Relaxed structures from a DFT study of an adlayer of NO on Hf/N-terminated HfN(100)

They can include metastable forms and reference structures, such as a clean host or a free molecule. Learned potentials proposed many of the starting structures, and made any amorphous part.

A slab (Hf40N46O6, net moment 1 μB), relaxed in rev-vdW-DF2 with the first 40 atoms held:
92
Lattice="10.1277 0 0 0 10.1277 0 0 0 25" pbc="T T F"
N 0.01 0 6
Hf 5.074 0 6
N 3.048 1.013 6
Hf 8.112 1.013 6
Hf 1.023 2.026 6
N 6.087 2.026 6
Hf 4.061 3.038 6
N 9.125 3.038 6
N 2.035 4.051 6
Hf 7.099 4.051 6
Hf 0.01 5.064 6
N 5.074 5.064 6
Hf 3.048 6.077 6
N 8.112 6.077 6
N 1.023 7.089 6
Hf 6.087 7.089 6
N 4.061 8.102 6
Hf 9.125 8.102 6
Hf 2.035 9.115 6
N 7.099 9.115 6
Hf 0.01 0 8.265
N 5.074 0 8.265
Hf 3.048 1.013 8.265
N 8.112 1.013 8.265
N 1.023 2.026 8.265
Hf 6.087 2.026 8.265
N 4.061 3.038 8.265
Hf 9.125 3.038 8.265
Hf 2.035 4.051 8.265
N 7.099 4.051 8.265
N 0.01 5.064 8.265
Hf 5.074 5.064 8.265
N 3.048 6.077 8.265
Hf 8.112 6.077 8.265
Hf 1.023 7.089 8.265
N 6.087 7.089 8.265
Hf 4.061 8.102 8.265
N 9.125 8.102 8.265
N 2.035 9.115 8.265
Hf 7.099 9.115 8.265
N 3.035 1 10.437
N 2.048 4.059 10.534
N 4.061 8.089 10.463
N 10.121 0.021 10.595
N 6.08 1.987 10.59
Hf 1.006 2.055 10.601
Hf 4.032 2.977 10.567
N 9.091 3.069 10.563
Hf 7.111 4.05 10.58
N 5.066 5.03 10.583
Hf 3.067 6.087 10.613
N 8.127 6.088 10.589
N 1.046 7.115 10.64
N 7.105 9.106 10.6
Hf 2.054 9.152 10.635
Hf 8.095 1.005 10.684
Hf 0.04 5.094 10.696
Hf 6.095 7.091 10.679
Hf 9.121 8.107 10.745
Hf 5.044 10.072 10.694
N 0.787 2.266 12.601
N 3.958 2.835 12.598
N 6.988 3.938 12.718
N 3.096 6.043 12.692
N 6.07 6.918 12.734
N 1.966 9.295 12.654
N 5.03 9.991 12.699
N 8.17 1.054 12.784
N 0.227 5.08 12.789
N 9.231 8.078 12.84
Hf 5.068 4.877 12.949
Hf 0.18 0.245 13.139
Hf 9.046 3.291 13.134
Hf 1.269 7.191 13.095
Hf 5.969 1.911 13.158
Hf 2.225 3.8 13.352
Hf 8.056 6.308 13.51
Hf 6.989 9.242 13.498
Hf 3.231 0.518 13.987
Hf 4.3 7.418 14.136
N 4.026 4.292 14.601
N 1.254 0.994 14.659
N 2.271 7.776 14.732
N 6.436 0.809 14.767
O 2.091 2.162 14.804
N 8.589 4.745 14.775
O 4.59 5.581 14.943
N 7.397 7.757 14.875
O 5.021 1.116 14.956
O 6.014 8.093 15.107
O 3.143 8.866 15.133
O 9.058 3.599 15.201

A slab (Hf40N47O7), relaxed in rev-vdW-DF2 with the first 40 atoms held:
94
Lattice="10.1277 0 0 0 10.1277 0 0 0 25" pbc="T T F"
N 0.01 0 6
Hf 5.074 0 6
N 3.048 1.013 6
Hf 8.112 1.013 6
Hf 1.023 2.026 6
N 6.087 2.026 6
Hf 4.061 3.038 6
N 9.125 3.038 6
N 2.035 4.051 6
Hf 7.099 4.051 6
Hf 0.01 5.064 6
N 5.074 5.064 6
Hf 3.048 6.077 6
N 8.112 6.077 6
N 1.023 7.089 6
Hf 6.087 7.089 6
N 4.061 8.102 6
Hf 9.125 8.102 6
Hf 2.035 9.115 6
N 7.099 9.115 6
Hf 0.01 0 8.265
N 5.074 0 8.265
Hf 3.048 1.013 8.265
N 8.112 1.013 8.265
N 1.023 2.026 8.265
Hf 6.087 2.026 8.265
N 4.061 3.038 8.265
Hf 9.125 3.038 8.265
Hf 2.035 4.051 8.265
N 7.099 4.051 8.265
N 0.01 5.064 8.265
Hf 5.074 5.064 8.265
N 3.048 6.077 8.265
Hf 8.112 6.077 8.265
Hf 1.023 7.089 8.265
N 6.087 7.089 8.265
Hf 4.061 8.102 8.265
N 9.125 8.102 8.265
N 2.035 9.115 8.265
Hf 7.099 9.115 8.265
N 0.019 0.069 10.425
N 4.036 8.061 10.433
N 6.105 1.994 10.481
N 8.127 6.066 10.492
Hf 6.112 7.074 10.549
N 3.066 1.004 10.603
Hf 1.008 2.038 10.589
Hf 4.076 3.004 10.578
N 2.026 4.078 10.625
N 5.058 5.073 10.633
Hf 3.032 6.111 10.618
N 1.008 7.092 10.607
Hf 9.135 8.128 10.597
Hf 2.028 9.145 10.649
N 7.122 9.119 10.593
N 9.099 3.034 10.68
Hf 7.086 4.035 10.703
Hf 10.089 5.073 10.728
Hf 5.103 10.066 10.656
Hf 8.098 1.012 10.828
N 9.339 8.492 12.545
N 4.94 9.671 12.596
N 1.048 2.191 12.68
N 4.074 2.953 12.664
N 6.961 4.029 12.746
N 2.96 6.181 12.671
N 6.485 6.978 12.687
N 1.996 9.252 12.705
N 8.069 0.949 12.89
N 10.117 5.12 12.898
Hf 3.263 0.928 13.116
Hf 4.96 5.091 13.075
Hf 2.162 4.072 13.207
Hf 0.915 7.16 13.199
Hf 7.25 9.018 13.296
Hf 8.945 2.999 13.392
Hf 3.825 8.142 13.763
Hf 0.108 9.978 13.778
Hf 8.055 5.883 13.851
N 1.414 1.888 14.038
N 5.775 6.829 13.994
Hf 5.835 2.389 14.066
N 3.624 4.597 14.614
N 8.475 7.616 14.708
O 5.738 8.06 14.712
N 4.678 0.97 14.775
O 0.148 1.788 14.761
N 2.077 7.674 14.823
O 4.89 4.008 14.921
O 0.949 8.534 14.95
O 3.742 10.067 14.92
N 8.355 4.167 15.005
O 8.552 8.992 14.952
O 7.64 2.909 15.073

A slab (Hf40N47O7), relaxed in rev-vdW-DF2 with the first 40 atoms held:
94
Lattice="10.1277 0 0 0 10.1277 0 0 0 25" pbc="T T F"
N 0.01 0 6
Hf 5.074 0 6
N 3.048 1.013 6
Hf 8.112 1.013 6
Hf 1.023 2.026 6
N 6.087 2.026 6
Hf 4.061 3.038 6
N 9.125 3.038 6
N 2.035 4.051 6
Hf 7.099 4.051 6
Hf 0.01 5.064 6
N 5.074 5.064 6
Hf 3.048 6.077 6
N 8.112 6.077 6
N 1.023 7.089 6
Hf 6.087 7.089 6
N 4.061 8.102 6
Hf 9.125 8.102 6
Hf 2.035 9.115 6
N 7.099 9.115 6
Hf 0.01 0 8.265
N 5.074 0 8.265
Hf 3.048 1.013 8.265
N 8.112 1.013 8.265
N 1.023 2.026 8.265
Hf 6.087 2.026 8.265
N 4.061 3.038 8.265
Hf 9.125 3.038 8.265
Hf 2.035 4.051 8.265
N 7.099 4.051 8.265
N 0.01 5.064 8.265
Hf 5.074 5.064 8.265
N 3.048 6.077 8.265
Hf 8.112 6.077 8.265
Hf 1.023 7.089 8.265
N 6.087 7.089 8.265
Hf 4.061 8.102 8.265
N 9.125 8.102 8.265
N 2.035 9.115 8.265
Hf 7.099 9.115 8.265
N 6.138 1.989 10.434
N 2.052 4.089 10.415
Hf 3.033 6.033 10.543
N 8.108 6.072 10.491
N 7.098 9.129 10.505
N 3.03 1.014 10.589
Hf 4.087 2.981 10.642
N 9.123 3.026 10.63
N 5.065 5.037 10.574
N 1.026 7.089 10.556
Hf 6.122 7.078 10.595
N 4.043 8.097 10.602
Hf 1.993 9.175 10.611
Hf 5.103 0.003 10.673
N 10.121 0.039 10.663
Hf 7.107 4.038 10.71
Hf 10.111 5.073 10.667
Hf 9.086 8.115 10.658
Hf 1.06 2.128 10.803
Hf 8.091 1.014 10.853
N 4.415 2.804 12.609
N 3.046 6.061 12.641
N 1.359 2.612 12.719
N 7.016 4.179 12.712
N 10.077 5.107 12.72
N 6.108 7 12.662
N 9.267 7.978 12.668
N 4.939 9.946 12.692
N 2.087 9.065 12.774
N 7.996 1.037 12.897
Hf 1.008 7.068 12.922
Hf 4.002 8.126 12.923
Hf 4.936 4.943 13.006
Hf 3.048 1.167 13.363
Hf 9.216 3.123 13.378
Hf 9.951 10.019 13.46
Hf 8.108 6.219 13.615
Hf 1.994 4.464 13.885
Hf 6.137 2.415 13.993
N 5.822 6.66 14.036
Hf 6.749 9.449 13.985
N 1.282 0.835 14.548
O 5.218 7.876 14.622
O 0.07 1.623 14.687
N 3.721 4.174 14.736
N 8.574 4.428 14.814
N 1.048 6.316 14.781
O 4.493 1.257 14.946
O 5.063 3.997 14.94
N 7.939 7.953 14.868
O 8.747 9.13 14.892
O 7.783 3.26 15.02
N 5.788 0.662 15.108
O 1.002 5.286 15.562

A slab (Hf40N47O7), relaxed in rev-vdW-DF2 with the first 40 atoms held:
94
Lattice="10.1277 0 0 0 10.1277 0 0 0 25" pbc="T T F"
N 0.01 0 6
Hf 5.074 0 6
N 3.048 1.013 6
Hf 8.112 1.013 6
Hf 1.023 2.026 6
N 6.087 2.026 6
Hf 4.061 3.038 6
N 9.125 3.038 6
N 2.035 4.051 6
Hf 7.099 4.051 6
Hf 0.01 5.064 6
N 5.074 5.064 6
Hf 3.048 6.077 6
N 8.112 6.077 6
N 1.023 7.089 6
Hf 6.087 7.089 6
N 4.061 8.102 6
Hf 9.125 8.102 6
Hf 2.035 9.115 6
N 7.099 9.115 6
Hf 0.01 0 8.265
N 5.074 0 8.265
Hf 3.048 1.013 8.265
N 8.112 1.013 8.265
N 1.023 2.026 8.265
Hf 6.087 2.026 8.265
N 4.061 3.038 8.265
Hf 9.125 3.038 8.265
Hf 2.035 4.051 8.265
N 7.099 4.051 8.265
N 0.01 5.064 8.265
Hf 5.074 5.064 8.265
N 3.048 6.077 8.265
Hf 8.112 6.077 8.265
Hf 1.023 7.089 8.265
N 6.087 7.089 8.265
Hf 4.061 8.102 8.265
N 9.125 8.102 8.265
N 2.035 9.115 8.265
Hf 7.099 9.115 8.265
N 6.111 1.993 10.467
N 8.1 6.097 10.452
N 1.037 7.086 10.451
N 4.043 8.067 10.544
N 7.131 9.128 10.524
N 10.11 0.036 10.642
N 3.059 1.037 10.582
Hf 4.067 3.022 10.575
N 9.12 3.022 10.617
N 2.01 4.045 10.553
N 5.062 5.081 10.636
Hf 3.007 6.077 10.626
Hf 6.114 7.098 10.592
Hf 2.035 9.126 10.612
Hf 5.117 10.099 10.63
Hf 7.101 4.045 10.664
Hf 10.106 5.09 10.703
Hf 9.142 8.099 10.7
Hf 1.004 2.059 10.825
Hf 8.083 1.025 10.921
N 4.157 2.939 12.64
N 2.092 9.378 12.626
N 4.943 9.895 12.636
N 6.979 4.011 12.674
N 9.82 5.181 12.687
N 2.915 6.068 12.694
N 6.359 7.193 12.711
N 9.505 7.99 12.675
N 8.082 1.1 12.95
N 1.128 2.057 12.898
Hf 3.276 1.024 13.042
Hf 5.008 4.979 13.067
Hf 3.792 8.05 13.31
Hf 0.068 9.842 13.314
Hf 9.092 3.311 13.459
Hf 2.214 4.047 13.571
Hf 8.076 6.255 13.732
Hf 1.039 6.852 13.68
Hf 6.099 2.327 13.919
Hf 6.829 9.351 13.862
N 5.691 6.771 13.972
O 5.361 7.929 14.721
N 2.411 8.137 14.748
O 4.485 1.109 14.77
N 3.809 4.311 14.781
O 1.119 8.679 14.848
O 8.733 9.265 14.796
O 0.62 3.926 14.903
O 5.134 3.929 14.914
N 8.135 4.559 14.899
N 1.01 5.263 14.905
N 8.161 7.972 14.895
N 5.822 0.589 15.016
O 7.716 3.237 15.072

A slab (Hf40N48O8), relaxed in rev-vdW-DF2 with the first 40 atoms held:
96
Lattice="10.1277 0 0 0 10.1277 0 0 0 25" pbc="T T F"
N 0.01 0 6
Hf 5.074 0 6
N 3.048 1.013 6
Hf 8.112 1.013 6
Hf 1.023 2.026 6
N 6.087 2.026 6
Hf 4.061 3.038 6
N 9.125 3.038 6
N 2.035 4.051 6
Hf 7.099 4.051 6
Hf 0.01 5.064 6
N 5.074 5.064 6
Hf 3.048 6.077 6
N 8.112 6.077 6
N 1.023 7.089 6
Hf 6.087 7.089 6
N 4.061 8.102 6
Hf 9.125 8.102 6
Hf 2.035 9.115 6
N 7.099 9.115 6
Hf 0.01 0 8.265
N 5.074 0 8.265
Hf 3.048 1.013 8.265
N 8.112 1.013 8.265
N 1.023 2.026 8.265
Hf 6.087 2.026 8.265
N 4.061 3.038 8.265
Hf 9.125 3.038 8.265
Hf 2.035 4.051 8.265
N 7.099 4.051 8.265
N 0.01 5.064 8.265
Hf 5.074 5.064 8.265
N 3.048 6.077 8.265
Hf 8.112 6.077 8.265
Hf 1.023 7.089 8.265
N 6.087 7.089 8.265
Hf 4.061 8.102 8.265
N 9.125 8.102 8.265
N 2.035 9.115 8.265
Hf 7.099 9.115 8.265
N 8.071 5.904 10.349
N 0.155 0.166 10.402
N 6.064 2.005 10.445
N 8.987 2.948 10.414
N 2.125 4.097 10.393
N 1.05 7.108 10.444
N 4.031 8.026 10.418
N 7.122 9.223 10.379
N 5.067 5.085 10.624
Hf 5.122 10.095 10.638
N 3.045 1.026 10.65
Hf 4.083 3.015 10.715
Hf 6.141 7.092 10.683
Hf 1.984 9.13 10.748
Hf 0.987 2.184 10.76
Hf 7.087 3.993 10.82
Hf 3.03 6.086 10.754
Hf 10.104 5.054 10.999
Hf 8.217 0.882 11.108
Hf 9.013 7.916 11.196
N 0.449 3.466 12.371
N 7.147 7.504 12.364
N 9.639 6.331 12.534
N 9.031 9.469 12.506
N 5.014 9.591 12.555
N 4.169 2.875 12.778
N 6.958 4.233 12.832
N 2.938 5.965 12.821
N 2.11 9.072 12.775
N 7.647 1.455 13.048
Hf 3.357 0.857 13.204
Hf 4.894 5.046 13.395
Hf 7.163 9.297 13.606
Hf 8.995 3.101 13.755
Hf 3.955 8.09 13.75
Hf 2.132 3.784 13.875
Hf 7.935 6.247 13.905
Hf 1.123 6.696 13.915
N 1.563 1.555 13.965
Hf 0.374 9.717 13.978
Hf 5.996 2.342 14.058
N 5.558 6.689 14.282
O 0.216 1.54 14.514
N 5.017 0.798 14.763
N 8.578 7.945 14.757
O 5.767 7.98 14.8
N 0.75 5.075 14.882
O 4.007 10 14.956
N 3.738 4.142 15.056
N 7.984 4.52 15.113
O 2.524 7.845 15.146
O 0.476 3.775 15.2
O 5.07 3.941 15.213
O 8.631 9.275 15.193
N 1.155 8.264 15.287
O 7.561 3.247 15.362

A slab (Hf40N48O8), relaxed in rev-vdW-DF2 with the first 40 atoms held:
96
Lattice="10.1277 0 0 0 10.1277 0 0 0 25" pbc="T T F"
N 0.01 0 6
Hf 5.074 0 6
N 3.048 1.013 6
Hf 8.112 1.013 6
Hf 1.023 2.026 6
N 6.087 2.026 6
Hf 4.061 3.038 6
N 9.125 3.038 6
N 2.035 4.051 6
Hf 7.099 4.051 6
Hf 0.01 5.064 6
N 5.074 5.064 6
Hf 3.048 6.077 6
N 8.112 6.077 6
N 1.023 7.089 6
Hf 6.087 7.089 6
N 4.061 8.102 6
Hf 9.125 8.102 6
Hf 2.035 9.115 6
N 7.099 9.115 6
Hf 0.01 0 8.265
N 5.074 0 8.265
Hf 3.048 1.013 8.265
N 8.112 1.013 8.265
N 1.023 2.026 8.265
Hf 6.087 2.026 8.265
N 4.061 3.038 8.265
Hf 9.125 3.038 8.265
Hf 2.035 4.051 8.265
N 7.099 4.051 8.265
N 0.01 5.064 8.265
Hf 5.074 5.064 8.265
N 3.048 6.077 8.265
Hf 8.112 6.077 8.265
Hf 1.023 7.089 8.265
N 6.087 7.089 8.265
Hf 4.061 8.102 8.265
N 9.125 8.102 8.265
N 2.035 9.115 8.265
Hf 7.099 9.115 8.265
N 0.107 0.102 10.442
N 6.098 1.999 10.449
N 2.106 4.046 10.421
N 8.06 6.057 10.402
N 1.065 7.134 10.423
N 4.028 8.044 10.401
N 7.066 9.095 10.386
N 9.044 2.974 10.529
N 3.053 1.044 10.621
N 5.066 5.082 10.642
Hf 6.109 7.1 10.621
Hf 5.112 10.084 10.566
Hf 4.09 3.012 10.655
Hf 3.035 6.107 10.673
Hf 7.118 4.023 10.775
Hf 1.988 9.172 10.776
Hf 10.093 5.206 10.938
Hf 9.107 8.068 10.975
Hf 8.125 0.914 11.111
Hf 0.968 2.243 11.139
N 8.622 9.41 12.405
N 0.458 3.986 12.451
N 4.956 9.609 12.498
N 9.586 6.702 12.555
N 3.014 6.16 12.739
N 6.433 7.268 12.714
N 4.228 2.943 12.776
N 7.104 4.32 12.795
N 2.054 9.194 12.795
Hf 3.499 0.89 13.102
N 7.524 1.54 13.055
Hf 4.962 5.104 13.146
O 0.215 1.444 13.299
N 1.625 1.819 13.256
Hf 8.915 3.218 13.619
Hf 3.788 8.102 13.7
Hf 6.87 9.522 13.661
Hf 2.187 3.785 13.81
Hf 1.143 6.522 13.832
Hf 10.073 9.443 13.922
Hf 7.99 6.352 13.996
N 5.804 6.916 13.994
Hf 6.005 2.494 14.177
N 5.065 0.84 14.749
N 8.355 8.261 14.745
N 3.827 4.735 14.836
O 5.564 8.09 14.804
O 3.929 0.003 14.926
O 5.125 4.182 15.049
N 0.808 4.96 14.966
O 0.528 3.597 15.101
N 8.131 4.659 15.125
O 2.362 7.837 15.086
N 0.958 8.118 15.141
O 8.354 9.624 15.241
O 7.679 3.361 15.335

A slab (Hf40N48O8), relaxed in rev-vdW-DF2 with the first 40 atoms held:
96
Lattice="10.1277 0 0 0 10.1277 0 0 0 25" pbc="T T F"
N 0.01 0 6
Hf 5.074 0 6
N 3.048 1.013 6
Hf 8.112 1.013 6
Hf 1.023 2.026 6
N 6.087 2.026 6
Hf 4.061 3.038 6
N 9.125 3.038 6
N 2.035 4.051 6
Hf 7.099 4.051 6
Hf 0.01 5.064 6
N 5.074 5.064 6
Hf 3.048 6.077 6
N 8.112 6.077 6
N 1.023 7.089 6
Hf 6.087 7.089 6
N 4.061 8.102 6
Hf 9.125 8.102 6
Hf 2.035 9.115 6
N 7.099 9.115 6
Hf 0.01 0 8.265
N 5.074 0 8.265
Hf 3.048 1.013 8.265
N 8.112 1.013 8.265
N 1.023 2.026 8.265
Hf 6.087 2.026 8.265
N 4.061 3.038 8.265
Hf 9.125 3.038 8.265
Hf 2.035 4.051 8.265
N 7.099 4.051 8.265
N 0.01 5.064 8.265
Hf 5.074 5.064 8.265
N 3.048 6.077 8.265
Hf 8.112 6.077 8.265
Hf 1.023 7.089 8.265
N 6.087 7.089 8.265
Hf 4.061 8.102 8.265
N 9.125 8.102 8.265
N 2.035 9.115 8.265
Hf 7.099 9.115 8.265
N 6.098 1.991 10.46
N 2.03 4.065 10.462
N 8.113 6.093 10.469
N 4.043 8.069 10.517
N 7.116 9.123 10.526
N 10.117 0.037 10.558
N 3.063 1.019 10.615
Hf 1.01 2.063 10.627
Hf 4.074 3.009 10.604
N 9.111 3.028 10.637
N 5.074 5.058 10.604
Hf 3.037 6.059 10.585
N 1.034 7.087 10.574
Hf 6.117 7.093 10.599
Hf 2.024 9.14 10.629
Hf 7.102 4.039 10.654
Hf 10.114 5.075 10.691
Hf 9.124 8.12 10.721
Hf 5.101 10.082 10.66
Hf 8.07 1.008 10.907
N 3.059 6.035 12.643
N 1.177 2.446 12.722
N 4.167 2.941 12.682
N 7.018 4.074 12.673
N 9.944 5.183 12.728
N 6.281 7.129 12.718
N 9.358 8.046 12.718
N 2.054 9.239 12.691
N 4.892 9.832 12.672
N 7.888 1.088 12.906
Hf 5.036 4.981 13.047
Hf 3.272 1.031 13.095
Hf 1.06 6.969 13.209
Hf 9.047 3.191 13.317
Hf 3.844 8.001 13.345
Hf 8.116 6.25 13.679
Hf 0.107 9.819 13.7
Hf 2.284 4.129 13.832
Hf 6.825 9.362 13.855
N 1.411 1.821 14.015
Hf 6.142 2.352 14
N 5.75 6.727 14.048
O 0.097 1.645 14.608
O 4.487 1.111 14.818
N 2.329 7.795 14.789
O 5.362 7.899 14.763
N 3.926 4.416 14.853
N 8.495 4.426 14.851
N 1.113 5.736 14.864
N 8.015 7.938 14.925
O 1.125 8.454 14.907
N 5.824 0.579 15.026
O 7.767 3.203 15.027
O 5.246 4.018 14.956
O 8.703 9.177 14.953
O 1.096 4.712 15.571

A slab (Hf40N48O8, net moment 1.9 μB), relaxed in rev-vdW-DF2 with the first 40 atoms held:
96
Lattice="10.1277 0 0 0 10.1277 0 0 0 25" pbc="T T F"
N 0.01 0 6
Hf 5.074 0 6
N 3.048 1.013 6
Hf 8.112 1.013 6
Hf 1.023 2.026 6
N 6.087 2.026 6
Hf 4.061 3.038 6
N 9.125 3.038 6
N 2.035 4.051 6
Hf 7.099 4.051 6
Hf 0.01 5.064 6
N 5.074 5.064 6
Hf 3.048 6.077 6
N 8.112 6.077 6
N 1.023 7.089 6
Hf 6.087 7.089 6
N 4.061 8.102 6
Hf 9.125 8.102 6
Hf 2.035 9.115 6
N 7.099 9.115 6
Hf 0.01 0 8.265
N 5.074 0 8.265
Hf 3.048 1.013 8.265
N 8.112 1.013 8.265
N 1.023 2.026 8.265
Hf 6.087 2.026 8.265
N 4.061 3.038 8.265
Hf 9.125 3.038 8.265
Hf 2.035 4.051 8.265
N 7.099 4.051 8.265
N 0.01 5.064 8.265
Hf 5.074 5.064 8.265
N 3.048 6.077 8.265
Hf 8.112 6.077 8.265
Hf 1.023 7.089 8.265
N 6.087 7.089 8.265
Hf 4.061 8.102 8.265
N 9.125 8.102 8.265
N 2.035 9.115 8.265
Hf 7.099 9.115 8.265
N 0.145 0.163 10.413
N 6.074 2.014 10.434
N 2.121 4.047 10.423
N 8.077 5.943 10.367
N 1.054 7.119 10.442
N 4.018 8.023 10.408
N 7.09 9.216 10.35
N 9.027 2.963 10.498
N 3.067 1.034 10.632
N 5.074 5.094 10.639
Hf 5.113 10.091 10.558
Hf 4.098 3.021 10.674
Hf 3.046 6.095 10.719
Hf 6.127 7.113 10.662
Hf 7.101 4.021 10.816
Hf 1.959 9.148 10.783
Hf 10.099 5.196 10.944
Hf 8.173 0.912 11.055
Hf 0.98 2.22 11.109
Hf 8.973 7.997 11.147
N 0.424 3.9 12.411
N 7.07 7.524 12.37
N 8.803 9.527 12.438
N 4.981 9.546 12.482
N 9.636 6.582 12.613
N 4.25 2.92 12.783
N 7.034 4.349 12.84
N 2.975 6.002 12.808
N 2.051 9.158 12.802
N 7.549 1.555 12.993
Hf 3.495 0.856 13.088
N 1.645 1.816 13.248
O 0.25 1.444 13.336
Hf 4.943 5.106 13.353
Hf 8.936 3.189 13.59
Hf 6.969 9.413 13.574
Hf 3.867 8.088 13.717
Hf 2.167 3.801 13.771
Hf 7.921 6.415 13.905
Hf 1.157 6.55 13.927
Hf 0.019 9.485 14.011
Hf 6.018 2.407 14.107
N 5.505 6.736 14.3
N 5.073 0.793 14.716
O 5.664 8.033 14.813
N 8.468 8.226 14.757
O 3.96 10.073 14.898
N 0.825 4.926 14.98
O 0.49 3.566 15.06
N 3.79 4.217 15.059
N 8.06 4.601 15.096
O 2.449 7.819 15.126
O 5.101 4.021 15.237
N 1.053 8.155 15.232
O 8.334 9.591 15.237
O 7.662 3.324 15.332

A slab (Hf40N49O9), relaxed in rev-vdW-DF2 with the first 40 atoms held:
98
Lattice="10.1277 0 0 0 10.1277 0 0 0 25" pbc="T T F"
N 0.01 0 6
Hf 5.074 0 6
N 3.048 1.013 6
Hf 8.112 1.013 6
Hf 1.023 2.026 6
N 6.087 2.026 6
Hf 4.061 3.038 6
N 9.125 3.038 6
N 2.035 4.051 6
Hf 7.099 4.051 6
Hf 0.01 5.064 6
N 5.074 5.064 6
Hf 3.048 6.077 6
N 8.112 6.077 6
N 1.023 7.089 6
Hf 6.087 7.089 6
N 4.061 8.102 6
Hf 9.125 8.102 6
Hf 2.035 9.115 6
N 7.099 9.115 6
Hf 0.01 0 8.265
N 5.074 0 8.265
Hf 3.048 1.013 8.265
N 8.112 1.013 8.265
N 1.023 2.026 8.265
Hf 6.087 2.026 8.265
N 4.061 3.038 8.265
Hf 9.125 3.038 8.265
Hf 2.035 4.051 8.265
N 7.099 4.051 8.265
N 0.01 5.064 8.265
Hf 5.074 5.064 8.265
N 3.048 6.077 8.265
Hf 8.112 6.077 8.265
Hf 1.023 7.089 8.265
N 6.087 7.089 8.265
Hf 4.061 8.102 8.265
N 9.125 8.102 8.265
N 2.035 9.115 8.265
Hf 7.099 9.115 8.265
Hf 0.006 5.057 10.519
N 5.074 5.069 10.485
N -0.001 10.116 10.48
N 3.03 0.994 10.579
Hf 8.116 1.046 10.591
Hf 0.953 1.969 10.647
N 6.048 2.055 10.591
Hf 4.017 3.04 10.554
N 9.111 3.059 10.551
N 2.028 4.02 10.594
Hf 7.093 4.099 10.552
N 8.133 6.086 10.566
N 1.039 7.083 10.609
N 4.092 8.078 10.573
Hf 2.041 9.091 10.587
N 7.144 9.141 10.578
Hf 5.075 10.101 10.556
Hf 3.104 6.064 10.675
Hf 6.127 7.096 10.658
Hf 9.16 8.131 10.747
N 0.298 5.123 12.588
N 5.091 0.065 12.698
N 7.878 1.143 12.66
N 3.919 2.9 12.666
N 6.597 4.262 12.746
N 6.239 7.373 12.692
N 2.208 9.01 12.66
N 0.94 1.812 12.777
N 3.187 6.062 12.752
N 9.245 8.345 12.82
Hf 5.974 2.061 12.89
Hf 3.027 0.891 13.017
Hf 1.952 3.848 13.089
Hf 7.225 9.203 13.131
Hf 1.064 7.079 13.239
Hf 4.125 8.025 13.299
N 9.583 4.67 13.606
Hf 7.587 5.952 13.741
Hf 9.1 2.424 13.809
Hf 4.625 4.796 13.943
N 7.162 3.641 13.995
Hf 0.417 9.856 13.962
O 9.575 5.789 14.556
O 5.942 3.166 14.703
N 2.939 4.122 14.921
O 2.268 7.47 14.866
N 2.786 0.518 15.043
O 2.21 2.987 14.971
N 5.746 6.094 14.954
N 1.141 8.272 15.004
N 9.423 0.841 15.14
N 4.619 8.757 15.185
N 7.008 9.335 15.187
O 6.803 6.71 15.49
O 8.579 1.79 15.648
O 2.82 0.453 16.225
O 4.609 8.95 16.339
O 6.927 9.537 16.337

A slab (Hf40N49O9), relaxed in rev-vdW-DF2 with the first 40 atoms held:
98
Lattice="10.1277 0 0 0 10.1277 0 0 0 25" pbc="T T F"
N 0.01 0 6
Hf 5.074 0 6
N 3.048 1.013 6
Hf 8.112 1.013 6
Hf 1.023 2.026 6
N 6.087 2.026 6
Hf 4.061 3.038 6
N 9.125 3.038 6
N 2.035 4.051 6
Hf 7.099 4.051 6
Hf 0.01 5.064 6
N 5.074 5.064 6
Hf 3.048 6.077 6
N 8.112 6.077 6
N 1.023 7.089 6
Hf 6.087 7.089 6
N 4.061 8.102 6
Hf 9.125 8.102 6
Hf 2.035 9.115 6
N 7.099 9.115 6
Hf 0.01 0 8.265
N 5.074 0 8.265
Hf 3.048 1.013 8.265
N 8.112 1.013 8.265
N 1.023 2.026 8.265
Hf 6.087 2.026 8.265
N 4.061 3.038 8.265
Hf 9.125 3.038 8.265
Hf 2.035 4.051 8.265
N 7.099 4.051 8.265
N 0.01 5.064 8.265
Hf 5.074 5.064 8.265
N 3.048 6.077 8.265
Hf 8.112 6.077 8.265
Hf 1.023 7.089 8.265
N 6.087 7.089 8.265
Hf 4.061 8.102 8.265
N 9.125 8.102 8.265
N 2.035 9.115 8.265
Hf 7.099 9.115 8.265
N 3.041 0.985 10.538
Hf 4.066 3.043 10.534
N 9.105 3.02 10.496
Hf 7.091 4.112 10.541
N 5.078 5.081 10.466
Hf 8.13 1.029 10.585
Hf 1.028 2.023 10.581
N 6.102 2.043 10.594
N 2.037 4.057 10.622
Hf 10.115 5.04 10.566
Hf 3.069 6.064 10.648
N 8.092 6.097 10.596
N 1.021 7.051 10.648
N 4.068 8.106 10.606
Hf 2.057 9.082 10.599
N 7.111 9.132 10.566
N 0.012 10.109 10.616
Hf 5.069 10.118 10.558
Hf 6.069 7.106 10.681
Hf 9.118 8.063 10.663
N 4.078 2.821 12.573
N 5.103 0.094 12.691
N 8.093 1.052 12.703
N 1.12 2.031 12.666
N 6.735 4.35 12.703
N 9.684 4.693 12.659
N 3.187 6.007 12.711
N 6.131 7.311 12.74
N 2.062 9.129 12.732
N 9.075 8.159 12.788
Hf 6.06 2.108 12.878
Hf 0.048 10.059 12.97
Hf 2.28 3.988 13.146
Hf 3.068 1.048 13.24
Hf 7.995 6.135 13.346
Hf 7.075 9.195 13.297
Hf 4.136 8.196 13.364
Hf 1.357 7.071 13.457
Hf 9.328 2.683 13.59
N 7.36 3.643 13.802
N 0.443 4.965 13.774
Hf 4.963 5.16 14.155
O 9.964 6.008 14.546
N 10.02 0.822 14.721
O 6.209 3.306 14.657
O 2.75 2.809 14.827
N 2.747 7.395 14.824
N 3.417 4.034 14.873
N 6.684 6.008 15.027
O 4.04 6.894 15.045
N 5.512 9.104 15.038
N 3.558 0.24 15.114
O 7.466 7.062 15.184
N 7.771 9.588 15.214
O 9.732 1.915 15.44
O 5.47 8.963 16.217
O 3.488 0.114 16.285
O 7.82 9.684 16.37
